Relaxed structures from a DFT study of the intrinsic stacking fault on (111) in a random fcc Au0.917Pd0.083 alloy

They can include metastable forms and reference structures, such as a clean host or a free molecule. Learned potentials proposed many of the starting structures, and made any amorphous part.

The alloy (Au66Pd6), relaxed in r2SCAN:
72
Lattice="8.7087 -5.028 0 0 10.056 0 -1.4515 0.838 14.2752" pbc="T T T"
Au 1.478 -0.812 1.218
Au 4.326 -0.81 1.215
Au 7.248 -0.827 1.193
Au 0.021 1.677 1.184
Pd 2.894 1.673 1.194
Au 5.76 1.687 1.161
Au 1.453 4.171 1.196
Au 4.327 4.151 1.17
Au 7.257 4.192 1.192
Au -0.006 6.705 1.193
Au 2.902 6.691 1.191
Au 5.798 6.703 1.19
Au 4.344 -2.499 3.578
Au 7.263 -2.518 3.571
Pd 2.898 -0.013 3.587
Au 5.785 0 3.573
Au 1.473 2.478 3.561
Au 4.317 2.481 3.553
Au 7.234 2.511 3.573
Au 0.01 5.032 3.59
Au 2.888 5.029 3.594
Au 5.787 5.022 3.574
Au 1.452 7.543 3.588
Au 0.012 10.043 3.575
Au 1.462 0.83 5.93
Au 4.341 0.829 5.928
Au 7.27 0.835 5.948
Au 0.022 3.369 5.943
Au 7.263 5.862 5.943
Au 2.892 8.367 5.936
Au 5.814 -1.682 5.953
Au 2.897 3.377 5.963
Au 5.778 3.354 5.955
Pd 1.447 5.873 5.95
Au 4.331 5.857 5.96
Au -0.002 8.357 5.954
Au 1.452 -0.838 8.316
Au 4.355 -0.837 8.314
Au 7.269 -0.833 8.332
Au 0.009 1.678 8.315
Au 2.911 1.703 8.314
Au 5.792 1.693 8.312
Au 1.463 4.21 8.317
Pd 4.351 4.195 8.32
Au 7.238 4.182 8.316
Au 0.009 6.687 8.317
Au 2.904 6.684 8.301
Au 5.8 6.684 8.316
Au 4.356 -2.515 10.685
Au 7.277 -2.49 10.693
Au 0.01 0.005 10.692
Au 2.904 0.006 10.687
Au 5.829 0.007 10.688
Au 1.457 2.543 10.699
Au 4.353 2.534 10.681
Au 7.276 2.495 10.686
Pd 0.01 5.026 10.678
Au 2.901 5.015 10.679
Au 5.806 5.024 10.673
Au 1.449 7.518 10.686
Au 1.458 5.85 13.045
Au 7.26 -4.186 13.067
Au 2.903 -1.662 13.074
Au 5.809 -1.678 13.073
Au 7.286 0.829 13.054
Au 1.472 0.889 13.095
Au 4.356 0.855 13.063
Au 5.793 3.349 13.066
Au 0.047 3.365 13.074
Pd 2.913 3.353 13.055
Au 4.341 5.844 13.069
Au 0.005 8.398 13.078

The alloy (Au66Pd6), relaxed in r2SCAN:
72
Lattice="8.7087 -5.028 0 0 10.056 0 0 -1.676 14.2725" pbc="T T T"
Au 2.933 3.319 1.147
Au 7.25 -4.197 1.172
Au 2.926 -1.661 1.188
Au 5.783 -1.665 1.188
Au 1.472 0.839 1.174
Pd 4.362 0.843 1.174
Au 7.244 0.829 1.17
Au 0.005 3.346 1.172
Au 5.78 3.314 1.152
Au 1.46 5.857 1.169
Au 4.349 5.873 1.187
Au 0.001 8.378 1.173
Pd 4.356 -2.536 3.57
Au 7.235 -2.52 3.567
Au 0.014 -0.001 3.567
Au 2.931 -0.02 3.556
Au 5.774 -0.015 3.558
Au 8.692 0.002 3.571
Au 1.462 2.524 3.582
Au 4.34 2.504 3.57
Au 7.25 2.514 3.568
Au 2.908 5.017 3.579
Au 5.799 5.032 3.567
Au 1.477 7.53 3.567
Au 2.917 -1.683 5.935
Au 5.794 -1.685 5.934
Au 1.473 0.856 5.95
Au 4.343 5.855 5.936
Au 0.005 8.376 5.947
Au 7.264 -4.197 5.957
Au 7.233 0.841 5.964
Au 4.348 0.866 5.971
Au 0.013 3.35 5.954
Au 5.78 3.343 5.962
Pd 2.901 3.357 5.957
Au 1.454 5.842 5.956
Au 5.804 -3.351 8.32
Au 1.458 -0.835 8.316
Au 4.361 -0.808 8.321
Au 7.239 -0.819 8.321
Au 0.007 1.683 8.337
Au 2.91 1.697 8.323
Pd 5.801 1.681 8.325
Au 8.69 1.672 8.321
Au 1.459 4.174 8.32
Au 4.354 4.172 8.305
Au 7.247 4.173 8.32
Au 2.902 6.704 8.324
Au 4.355 -2.505 10.693
Au 7.272 -2.502 10.697
Au 0.009 0.024 10.692
Au 2.901 0.03 10.702
Au 5.798 0.021 10.693
Pd 1.453 2.516 10.684
Au 4.346 2.501 10.684
Au 7.25 2.512 10.674
Au 0.014 5.014 10.688
Au 2.895 5.004 10.69
Au 5.802 5.028 10.692
Au 1.458 7.552 10.699
Pd 4.358 0.84 13.049
Au 1.471 0.855 13.045
Au 2.909 3.326 13.042
Au 0.015 3.35 13.047
Au 7.247 -4.182 13.067
Au 2.93 -1.636 13.085
Au 5.787 -1.641 13.079
Au 7.246 0.84 13.056
Au 5.789 3.33 13.062
Au 1.46 5.878 13.067
Au 4.351 5.87 13.062
Au -0.001 8.39 13.058

The alloy (Au66Pd6), relaxed in r2SCAN:
72
Lattice="8.7087 -5.028 0 0 10.056 0 1.4515 0.838 14.2734" pbc="T T T"
Au 2.931 3.316 1.138
Au 5.78 3.315 1.144
Au 8.712 -1.675 1.162
Au 5.78 -1.646 1.189
Au 1.465 0.84 1.162
Pd 4.356 0.835 1.157
Au 7.246 0.834 1.16
Au 8.707 3.353 1.166
Au 1.464 5.866 1.163
Au 4.349 5.86 1.164
Au 7.243 5.865 1.167
Au 2.925 8.411 1.189
Au 8.704 -3.364 3.549
Pd 4.353 -0.843 3.549
Au 2.927 1.638 3.519
Au 5.779 1.642 3.523
Au 8.708 1.666 3.55
Au 1.458 4.175 3.537
Au 7.248 4.173 3.543
Au 7.235 -0.848 3.554
Au 4.355 4.193 3.563
Au 2.927 6.708 3.567
Au 5.784 6.709 3.566
Au 1.47 9.204 3.557
Au 5.783 -1.696 5.933
Au 8.708 -1.677 5.946
Au 1.456 0.842 5.938
Au 4.359 0.823 5.923
Au 7.258 0.839 5.941
Au 2.917 3.362 5.941
Au 1.471 5.866 5.944
Au 2.92 8.363 5.938
Au 5.803 3.368 5.962
Au 8.695 3.363 5.962
Pd 4.349 5.857 5.951
Au 7.23 5.852 5.957
Au 8.7 -3.368 8.322
Au 4.357 -0.836 8.327
Au 7.255 -0.837 8.325
Au 2.91 1.68 8.325
Au 5.81 1.704 8.329
Au 8.694 1.697 8.329
Au 1.459 4.199 8.34
Au 4.363 4.209 8.326
Pd 7.253 4.195 8.334
Au 2.912 6.689 8.324
Au 5.808 6.682 8.313
Au 1.436 9.214 8.324
Au 7.254 -2.512 10.698
Au 2.91 0.009 10.702
Au 5.807 0.008 10.702
Au 8.724 0.013 10.703
Au 1.458 2.54 10.696
Au 4.353 2.545 10.709
Au 7.25 2.537 10.698
Pd 2.905 5.031 10.689
Au 5.797 5.016 10.69
Au 8.704 5.029 10.679
Au 1.469 7.529 10.693
Au 4.349 7.521 10.694
Au 2.918 3.37 13.047
Au 4.358 5.842 13.045
Au 5.802 -1.671 13.073
Au 8.696 -1.666 13.079
Au 1.452 0.849 13.063
Au 4.378 0.879 13.087
Au 7.237 0.875 13.083
Pd 5.81 3.355 13.055
Au 8.699 3.356 13.058
Au 7.243 5.845 13.064
Au 1.465 5.867 13.05
Au 2.915 8.393 13.076

The alloy (Au66Pd6), relaxed in r2SCAN:
72
Lattice="8.7087 -5.028 0 0 10.056 0 -1.4515 0.838 14.2789" pbc="T T T"
Au 2.928 3.317 1.142
Au 5.78 3.316 1.149
Au 2.927 -1.646 1.192
Au 5.783 -1.644 1.189
Au 1.467 0.841 1.161
Pd 4.358 0.834 1.165
Au 7.246 0.834 1.162
Au 0.005 3.353 1.167
Au 1.462 5.865 1.163
Au 4.351 5.861 1.165
Au 7.247 5.866 1.168
Au -0.001 8.382 1.169
Au 5.797 -3.34 3.541
Au 1.468 -0.846 3.545
Pd 4.354 -0.849 3.541
Au 7.243 -0.845 3.545
Au 2.932 1.639 3.515
Au 5.774 1.641 3.52
Au 0.01 1.67 3.541
Au 1.471 4.188 3.539
Au 4.345 4.187 3.548
Au 7.24 4.185 3.537
Au -0.009 6.698 3.536
Au 2.91 6.707 3.551
Au 7.258 -2.523 5.93
Au 2.916 -0.001 5.906
Au 5.794 -0.006 5.907
Au 1.473 2.529 5.914
Au 7.248 2.506 5.915
Au 4.338 2.555 5.942
Au 0.022 5.02 5.923
Pd 2.901 5.032 5.914
Au 5.758 5.027 5.946
Au 1.452 7.518 5.93
Au 4.34 7.541 5.908
Au -0.005 10.049 5.925
Au 4.355 -0.841 8.317
Au 7.274 -0.824 8.333
Au 0.007 1.68 8.323
Au 2.907 1.693 8.324
Au 5.787 1.697 8.319
Au 1.48 4.203 8.312
Pd 4.347 4.189 8.329
Au 7.233 4.185 8.317
Au -0.001 6.693 8.335
Au 2.926 6.663 8.298
Au 5.801 6.689 8.322
Au 1.453 9.211 8.319
Au 4.35 -2.512 10.704
Au 7.264 -2.488 10.702
Au 0.007 0.008 10.71
Au 2.904 0.006 10.708
Au 5.82 0.012 10.706
Au 1.45 2.544 10.716
Au 4.345 2.533 10.707
Au 7.272 2.501 10.705
Pd 0.003 5.03 10.701
Au 2.892 5.012 10.698
Au 5.8 5.025 10.689
Au 1.449 7.518 10.699
Au 7.257 -4.179 13.071
Au 2.9 -1.671 13.08
Au 5.793 -1.666 13.084
Au 7.269 0.837 13.058
Au 1.477 0.878 13.096
Au 4.336 0.873 13.091
Au 0.016 3.37 13.055
Pd 2.906 3.354 13.067
Au 5.795 3.354 13.069
Au 1.456 5.841 13.055
Au 4.34 5.844 13.07
Au 0.011 8.394 13.083

The alloy (Au66Pd6), relaxed in r2SCAN:
72
Lattice="8.7087 -5.028 0 0 10.056 0 0 -1.676 14.2782" pbc="T T T"
Au 7.246 -4.191 1.171
Au 2.928 -1.647 1.197
Au 5.783 -1.646 1.193
Au 1.468 0.838 1.169
Pd 4.356 0.83 1.177
Au 7.247 0.834 1.167
Au 2.928 3.315 1.151
Au 5.778 3.315 1.157
Au 0.006 3.352 1.175
Au 1.461 5.864 1.173
Au 4.35 5.86 1.171
Au -0.001 8.379 1.171
Au 5.797 -3.339 3.545
Au 1.469 -0.85 3.549
Au 7.244 -0.846 3.549
Au 2.932 1.639 3.522
Au 5.777 1.639 3.523
Au 0.011 1.669 3.545
Au 8.696 1.672 3.547
Au 1.471 4.189 3.55
Au 7.242 4.181 3.538
Pd 4.355 -0.854 3.553
Au 4.343 4.189 3.557
Au 2.91 6.708 3.556
Au 4.344 -2.525 5.91
Au 7.266 -2.522 5.922
Au 0.007 -0.004 5.914
Au 2.916 -0.005 5.901
Au 5.794 -0.01 5.899
Au 1.479 2.532 5.911
Au 4.351 2.54 5.925
Au 7.233 2.516 5.924
Au 0.017 5.021 5.917
Pd 2.902 5.036 5.907
Au 5.786 5.022 5.925
Au 1.453 7.52 5.921
Au 7.244 -4.213 8.3
Au 2.901 -1.663 8.303
Au 5.807 -1.677 8.301
Au 1.459 0.857 8.31
Au 4.368 0.862 8.293
Au 7.246 0.85 8.295
Au 0.013 3.342 8.318
Au 2.916 3.366 8.297
Pd 5.8 3.354 8.293
Au 8.688 3.353 8.299
Au 4.349 5.846 8.281
Au 1.462 5.864 8.283
Au 4.356 -2.517 10.699
Au 7.272 -2.509 10.702
Au 0.013 0.032 10.695
Au 2.907 0.032 10.71
Au 5.792 0.007 10.713
Pd 1.453 2.524 10.694
Au 4.342 2.509 10.689
Au 7.247 2.53 10.673
Au 0.01 5.024 10.693
Au 2.89 5.009 10.697
Au 5.8 5.014 10.679
Au 1.455 7.553 10.702
Au 7.243 -4.182 13.087
Au 2.929 -1.637 13.1
Au 5.785 -1.642 13.101
Pd 4.355 0.839 13.079
Au 7.244 0.844 13.072
Au 1.466 0.853 13.061
Au 2.905 3.324 13.064
Au 5.789 3.328 13.075
Au 0.011 3.351 13.063
Au 1.464 5.877 13.088
Au 4.353 5.867 13.081
Au 0 8.39 13.077

The alloy (Au66Pd6), relaxed in r2SCAN:
72
Lattice="8.7087 -5.028 0 0 10.056 0 1.4515 0.838 14.2756" pbc="T T T"
Au 8.715 -1.672 1.18
Au 5.785 -1.645 1.197
Au 1.471 0.838 1.175
Pd 4.355 0.833 1.183
Au 7.244 0.84 1.173
Au 2.926 3.314 1.158
Au 5.777 3.318 1.163
Au 8.708 3.354 1.178
Au 1.457 5.866 1.181
Au 4.353 5.861 1.182
Au 7.249 5.87 1.176
Au 2.929 8.408 1.202
Au 8.719 -3.358 3.547
Au 2.932 1.639 3.53
Au 5.776 1.64 3.532
Au 7.241 4.18 3.545
Pd 4.354 -0.852 3.556
Au 7.243 -0.844 3.552
Au 8.695 1.672 3.554
Au 1.469 4.188 3.557
Au 4.342 4.189 3.566
Au 2.909 6.705 3.565
Au 5.798 6.716 3.552
Au 1.47 9.204 3.554
Au 7.267 -2.522 5.928
Au 2.916 -0.009 5.903
Au 5.794 -0.012 5.903
Au 8.725 -0.006 5.923
Au 1.475 2.529 5.916
Au 4.35 2.538 5.935
Au 7.231 2.514 5.932
Pd 2.9 5.031 5.921
Au 5.784 5.018 5.936
Au 8.711 5.021 5.915
Au 1.451 7.515 5.93
Au 4.345 7.529 5.91
Au 5.805 -1.675 8.291
Au 8.719 -1.673 8.309
Au 1.456 0.838 8.282
Au 4.364 0.865 8.289
Au 7.239 0.853 8.288
Au 8.684 3.345 8.293
Au 2.915 3.372 8.29
Pd 5.8 3.355 8.293
Au 1.459 5.846 8.291
Au 4.353 5.847 8.273
Au 7.248 5.846 8.294
Au 2.902 8.38 8.292
Au 8.714 -3.333 10.676
Au 4.354 -0.818 10.679
Au 7.283 -0.82 10.681
Au 8.728 1.65 10.671
Au 2.887 1.694 10.67
Au 5.807 1.706 10.677
Pd 1.466 4.185 10.667
Au 4.36 4.184 10.667
Au 7.236 4.182 10.671
Au 2.903 6.68 10.673
Au 5.803 6.721 10.671
Au 1.444 9.214 10.674
Au 2.909 3.37 13.046
Au 5.812 -1.669 13.075
Au 8.715 -1.657 13.062
Au 1.46 0.843 13.072
Au 4.377 0.882 13.09
Au 7.226 0.881 13.094
Pd 5.802 3.361 13.066
Au 8.689 3.357 13.062
Au 1.448 5.861 13.052
Au 4.369 5.851 13.073
Au 7.252 5.851 13.069
Au 2.915 8.387 13.076

The alloy (Au66Pd6), relaxed in r2SCAN:
72
Lattice="8.7088 -5.028 0 0 10.056 0 -1.4515 0.838 14.2723" pbc="T T T"
Au 4.37 -0.834 1.209
Au 7.26 -0.805 1.204
Au 0 1.688 1.191
Au 2.898 1.671 1.197
Au 5.825 1.662 1.209
Au 1.451 4.222 1.177
Au 4.344 4.185 1.183
Au 7.27 4.168 1.191
Pd 0.007 6.714 1.194
Au 2.895 6.692 1.176
Au 5.81 6.699 1.19
Au 1.454 9.204 1.194
Au 4.363 -2.498 3.575
Au 7.241 -2.488 3.576
Au 0.004 0.006 3.574
Au 2.939 0.008 3.596
Pd 5.805 0 3.58
Au 1.444 2.525 3.577
Au 4.372 2.473 3.593
Au 7.264 2.487 3.563
Au -0.02 5.041 3.562
Au 2.907 5.021 3.575
Au 5.808 5.014 3.572
Au 1.449 7.539 3.557
Au 7.253 -4.186 5.942
Au 2.906 -1.657 5.947
Au 5.793 -1.631 5.943
Au 1.466 0.84 5.949
Au 7.216 0.823 5.935
Au 5.795 3.33 5.946
Au 1.448 5.865 5.94
Au 4.356 5.871 5.944
Au -0.003 8.376 5.948
Pd 4.347 0.838 5.953
Au 2.909 3.33 5.95
Au -0.019 3.366 5.959
Au 5.811 -3.319 8.308
Au 1.456 -0.841 8.338
Au 4.361 -0.823 8.311
Pd 7.251 -0.833 8.313
Au -0.01 1.692 8.312
Au 2.911 1.655 8.318
Au 5.802 1.654 8.297
Au 1.429 4.183 8.319
Au 4.346 4.194 8.324
Au 7.251 4.193 8.317
Au -0.021 6.681 8.309
Au 2.896 6.704 8.317
Au 4.345 -2.492 10.683
Au 7.265 -2.5 10.668
Au 0.024 -0.005 10.69
Pd 2.911 -0.011 10.679
Au 5.802 -0.005 10.667
Au 1.47 2.487 10.686
Au 4.346 2.493 10.687
Au 7.25 2.515 10.684
Au -0.003 5.028 10.686
Au 2.886 5.033 10.704
Au 5.8 5.034 10.69
Au 1.452 7.544 10.702
Au 4.347 0.824 13.048
Au 7.266 -4.185 13.062
Au 5.82 -1.67 13.068
Au 1.47 0.823 13.056
Au 7.278 0.847 13.083
Au 5.816 3.341 13.089
Au 0.026 3.373 13.065
Au 2.903 3.37 13.076
Pd 1.457 5.87 13.064
Au 4.338 5.873 13.071
Au -0.006 8.352 13.088
Au 2.892 8.374 13.056

The alloy (Au66Pd6), relaxed in r2SCAN:
72
Lattice="8.7088 -5.028 0 0 10.056 0 0 -1.676 14.278" pbc="T T T"
Au 2.877 3.397 1.147
Au 4.304 5.87 1.145
Au 7.257 -4.177 1.184
Au 2.9 -1.693 1.176
Au 5.814 -1.685 1.188
Au 8.702 -1.669 1.187
Au 1.465 0.841 1.161
Au 4.363 0.841 1.17
Au 7.271 0.84 1.166
Au 5.802 3.363 1.173
Pd 1.439 5.867 1.172
Au 0.012 8.366 1.169
Au 2.898 5.039 3.546
Au 8.695 -5.011 3.568
Au 4.402 -2.507 3.589
Pd 7.265 -2.513 3.572
Au 2.901 -0.004 3.571
Au 5.829 -0.04 3.588
Au 1.433 2.509 3.567
Au 4.347 2.511 3.563
Au 7.251 2.509 3.567
Au 0.007 5.016 3.556
Au 5.813 5.05 3.564
Au 1.455 7.53 3.554
Au 7.246 -4.146 5.949
Au 8.669 -1.69 5.942
Au 2.9 3.352 5.946
Au 5.808 3.355 5.947
Au -0.001 8.382 5.944
Au 2.918 -1.679 5.952
Pd 5.801 -1.677 5.96
Au 1.433 0.848 5.967
Au 4.361 0.815 5.955
Au 7.244 0.816 5.954
Au 1.451 5.858 5.953
Au 4.362 5.882 5.953
Au 5.815 -3.337 8.32
Pd 8.705 -3.349 8.32
Au 4.365 -0.861 8.323
Au 7.258 -0.861 8.305
Au 1.442 -0.824 8.319
Au 2.881 1.667 8.325
Au 5.799 1.678 8.33
Au 8.705 1.677 8.32
Au 1.433 4.166 8.319
Au 4.35 4.189 8.321
Au 7.264 4.222 8.313
Au 2.91 6.7 8.343
Pd 4.364 -2.524 10.688
Au 7.259 -2.516 10.678
Au 0.007 0.014 10.676
Au 2.921 -0.029 10.687
Au 5.796 -0.021 10.691
Au 8.705 0.002 10.694
Au 1.45 2.514 10.692
Au 4.339 2.519 10.707
Au 7.255 2.523 10.692
Au 2.908 5.029 10.708
Au 5.798 5.05 10.687
Au 1.476 7.533 10.698
Au 5.806 -1.686 13.046
Au 4.352 5.866 13.05
Au 7.267 -4.185 13.063
Au 2.92 -1.688 13.05
Au 7.256 0.838 13.063
Au 1.47 0.856 13.056
Au 4.344 0.86 13.068
Au 0.04 3.354 13.084
Pd 2.902 3.358 13.054
Au 5.786 3.363 13.067
Au 1.467 5.829 13.086
Au 0.006 8.38 13.061

The alloy (Au66Pd6), relaxed in r2SCAN:
72
Lattice="8.7088 -5.028 0 0 10.056 0 1.4515 0.838 14.2763" pbc="T T T"
Au 2.882 3.396 1.144
Au 4.313 5.865 1.142
Au 5.81 -1.678 1.168
Au 8.703 -1.659 1.177
Au 1.452 0.843 1.157
Au 4.355 0.844 1.16
Au 7.273 0.818 1.179
Au 5.804 3.343 1.17
Au 8.721 3.322 1.17
Pd 1.445 5.866 1.165
Au 7.251 5.854 1.161
Au 2.895 8.369 1.164
Au 8.69 -3.323 3.548
Au 4.363 -0.842 3.543
Pd 7.247 -0.847 3.543
Au 2.907 1.688 3.54
Au 1.431 4.2 3.528
Au 4.36 4.182 3.547
Au 7.258 4.185 3.547
Au 2.875 6.695 3.529
Au 5.799 6.716 3.541
Au 5.836 1.633 3.572
Au 8.694 1.633 3.558
Au 1.444 9.224 3.551
Au 5.835 -1.636 5.922
Au 8.691 -1.629 5.938
Au 1.443 0.838 5.937
Au 4.363 0.843 5.948
Au 5.805 3.333 5.948
Au 8.693 3.327 5.942
Au 4.358 5.875 5.936
Au 7.258 5.87 5.943
Au 2.914 8.377 5.946
Pd 7.25 0.844 5.953
Au 2.873 3.366 5.957
Au 1.432 5.858 5.959
Au 8.72 -3.319 8.32
Au 4.37 -0.839 8.346
Au 7.272 -0.818 8.321
Au 2.896 1.691 8.321
Au 5.818 1.659 8.33
Au 8.712 1.659 8.314
Pd 1.45 4.196 8.332
Au 4.333 4.187 8.326
Au 7.252 4.197 8.332
Au 2.892 6.685 8.33
Au 5.805 6.711 8.323
Au 1.452 9.22 8.324
Au 7.254 -2.49 10.689
Au 2.93 -0.008 10.702
Pd 5.821 -0.008 10.694
Au 8.712 -0.001 10.687
Au 1.463 2.527 10.679
Au 4.373 2.487 10.691
Au 7.25 2.495 10.696
Au 2.907 5.029 10.702
Au 5.793 5.033 10.711
Au 8.708 5.034 10.698
Au 1.451 7.545 10.702
Au 4.363 7.545 10.713
Au 5.806 -1.68 13.053
Au 8.722 -1.676 13.067
Au 1.459 0.832 13.063
Au 4.373 0.825 13.05
Au 7.261 0.831 13.053
Au 8.709 3.345 13.075
Au 2.919 3.368 13.064
Au 5.795 3.371 13.072
Au 1.491 5.868 13.089
Pd 4.356 5.872 13.063
Au 7.236 5.871 13.067
Au 2.92 8.341 13.094

The alloy (Au66Pd6), relaxed in r2SCAN:
72
Lattice="8.7088 -5.028 0 0 10.056 0 -1.4515 0.838 14.2784" pbc="T T T"
Au 2.885 3.398 1.147
Au 4.32 5.866 1.142
Au 5.816 -1.673 1.182
Au 1.454 0.845 1.163
Au 4.355 0.844 1.164
Au 7.277 0.822 1.18
Au 5.806 3.344 1.176
Au 0 3.374 1.182
Pd 1.455 5.869 1.169
Au 7.257 5.857 1.163
Au 0.017 8.356 1.168
Au 2.903 8.372 1.173
Au 5.81 -3.342 3.533
Au 1.455 -0.829 3.544
Pd 7.253 -0.841 3.538
Au -0.02 1.702 3.544
Au 2.899 1.69 3.528
Au 1.425 4.207 3.527
Au 4.355 4.188 3.537
Au 7.261 4.18 3.539
Au 0.002 6.677 3.527
Au 2.895 6.701 3.521
Au 4.386 -0.831 3.553
Au 5.822 1.634 3.556
Au 4.348 -2.497 5.917
Au 7.227 -2.455 5.922
Au -0.003 0.012 5.926
Au 2.921 0.003 5.924
Pd 5.792 -0.003 5.92
Au 1.451 2.52 5.918
Au 4.362 2.494 5.924
Au 7.242 2.501 5.92
Au -0.07 5.02 5.921
Au 2.887 5.028 5.918
Au 5.804 5.039 5.924
Au 1.435 7.537 5.923
Au 5.814 -3.331 8.318
Au 1.469 -0.836 8.342
Au 4.382 -0.825 8.316
Pd 7.251 -0.834 8.325
Au 5.823 1.638 8.298
Au -0.019 1.696 8.31
Au 2.897 1.658 8.338
Au 1.42 4.186 8.315
Au 4.347 4.181 8.321
Au 7.257 4.184 8.319
Au -0.004 6.684 8.324
Au 2.907 6.702 8.317
Au 4.348 -2.491 10.697
Au 7.266 -2.501 10.689
Au 0.026 -0.009 10.706
Pd 2.915 -0.011 10.709
Au 5.807 -0.002 10.695
Au 1.467 2.487 10.7
Au 4.347 2.492 10.701
Au 7.255 2.516 10.706
Au 0.002 5.028 10.707
Au 2.89 5.032 10.713
Au 5.803 5.033 10.703
Au 1.461 7.543 10.719
Au 7.267 -4.196 13.068
Au 5.819 -1.673 13.077
Au 1.468 0.825 13.06
Au 4.359 0.83 13.061
Au 7.3 0.843 13.097
Au 5.806 3.346 13.078
Au 0.018 3.368 13.07
Au 2.893 3.373 13.077
Pd 1.456 5.871 13.067
Au 4.336 5.87 13.074
Au 0.02 8.342 13.097
Au 2.906 8.377 13.064

The alloy (Au66Pd6), relaxed in r2SCAN:
72
Lattice="8.7088 -5.028 0 0 10.056 0 0 -1.676 14.2782" pbc="T T T"
Au 2.884 3.397 1.15
Au 4.32 5.866 1.148
Au 7.255 -4.2 1.169
Au 2.903 -1.684 1.18
Au 5.814 -1.673 1.19
Au 8.706 -1.654 1.189
Au 1.455 0.847 1.166
Au 4.354 0.845 1.174
Au 7.276 0.822 1.186
Au 5.806 3.342 1.181
Pd 1.453 5.871 1.176
Au 0.018 8.356 1.173
Au 5.81 -3.34 3.539
Au 8.691 -3.327 3.545
Au 1.455 -0.827 3.547
Pd 7.253 -0.841 3.546
Au 2.897 1.692 3.539
Au 1.428 4.204 3.53
Au 4.355 4.186 3.54
Au 7.26 4.179 3.544
Au 0.002 6.678 3.533
Au 2.896 6.702 3.526
Au 4.388 -0.828 3.564
Au 5.822 1.637 3.564
Au 8.703 -5.022 5.913
Au 4.358 -2.493 5.915
Au 7.242 -2.469 5.91
Au 2.918 0.005 5.918
Pd 5.802 -0.001 5.915
Au 8.668 -0.014 5.904
Au 1.434 2.529 5.926
Au 4.36 2.498 5.916
Au 7.246 2.493 5.918
Au 2.899 5.03 5.909
Au 5.803 5.036 5.917
Au 1.447 7.538 5.914
Au 7.266 -4.161 8.29
Au 2.908 -1.686 8.318
Au 5.811 -1.67 8.297
Pd 8.703 -1.68 8.289
Au 4.368 0.836 8.284
Au 7.252 0.807 8.282
Au 1.444 0.855 8.3
Au 8.706 3.349 8.3
Au 2.88 3.355 8.301
Au 5.801 3.36 8.304
Au 1.429 5.837 8.291
Au 4.345 5.885 8.316
Pd 4.371 -2.522 10.699
Au 7.258 -2.505 10.684
Au 0.009 -0.007 10.694
Au 2.917 -0.024 10.691
Au 5.79 -0.018 10.696
Au 8.704 -0.012 10.679
Au 1.449 2.527 10.695
Au 4.335 2.521 10.71
Au 7.256 2.507 10.695
Au 2.916 5.033 10.713
Au 5.808 5.051 10.691
Au 1.481 7.521 10.7
Au 7.269 -4.187 13.083
Au 2.92 -1.69 13.064
Au 5.808 -1.685 13.07
Au 7.26 0.828 13.082
Au 1.468 0.857 13.074
Au 4.345 0.856 13.081
Au 0.042 3.356 13.101
Pd 2.905 3.358 13.078
Au 5.786 3.354 13.077
Au 1.47 5.826 13.099
Au 4.355 5.861 13.07
Au 0.009 8.371 13.078

The alloy (Au66Pd6), relaxed in r2SCAN:
72
Lattice="8.7088 -5.028 0 0 10.056 0 1.4515 0.838 14.2737" pbc="T T T"
Au 5.814 -1.674 1.196
Au 8.706 -1.651 1.197
Au 1.453 0.849 1.174
Au 4.35 0.844 1.181
Au 7.279 0.822 1.197
Au 5.808 3.341 1.187
Au 8.73 3.326 1.177
Au 2.886 3.397 1.158
Pd 1.459 5.873 1.186
Au 4.324 5.866 1.154
Au 7.255 5.857 1.174
Au 2.906 8.373 1.184
Au 8.713 1.65 3.539
Au 2.897 1.691 3.547
Au 1.429 4.204 3.537
Au 4.357 4.185 3.546
Au 7.261 4.18 3.549
Au 2.9 6.704 3.533
Au 5.809 6.716 3.546
Au 8.69 -3.327 3.552
Au 4.387 -0.83 3.571
Pd 7.252 -0.84 3.557
Au 5.822 1.634 3.572
Au 1.457 9.228 3.551
Au 7.24 -2.47 5.918
Au 2.917 0.004 5.925
Pd 5.797 0 5.928
Au 8.667 -0.015 5.91
Au 1.432 2.528 5.932
Au 4.36 2.494 5.926
Au 7.247 2.493 5.922
Au 2.897 5.026 5.91
Au 5.806 5.033 5.921
Au 8.705 5.032 5.918
Au 1.447 7.537 5.921
Au 4.357 7.561 5.924
Au 5.811 -1.663 8.29
Pd 8.701 -1.673 8.28
Au 4.363 0.817 8.294
Au 7.255 0.815 8.273
Au 1.44 0.856 8.29
Au 2.882 3.347 8.294
Au 5.801 3.353 8.297
Au 8.703 3.354 8.295
Au 1.432 5.845 8.284
Au 4.344 5.865 8.291
Au 7.26 5.899 8.285
Au 2.903 8.378 8.311
Au 8.707 -3.339 10.655
Pd 4.36 -0.84 10.666
Au 7.246 -0.846 10.653
Au 2.922 1.658 10.672
Au 5.803 1.657 10.673
Au 8.715 1.672 10.676
Au 1.433 4.183 10.658
Au 4.352 4.202 10.689
Au 7.266 4.194 10.675
Au 2.92 6.71 10.693
Au 5.782 6.716 10.683
Au 1.484 9.218 10.682
Au 5.801 -1.68 13.05
Au 8.715 -1.669 13.069
Au 1.448 0.833 13.069
Au 4.356 0.816 13.05
Au 7.272 0.839 13.076
Au 8.719 3.344 13.075
Au 2.912 3.365 13.067
Au 5.796 3.364 13.071
Au 1.508 5.872 13.096
Pd 4.365 5.864 13.069
Au 7.237 5.866 13.065
Au 2.941 8.347 13.076
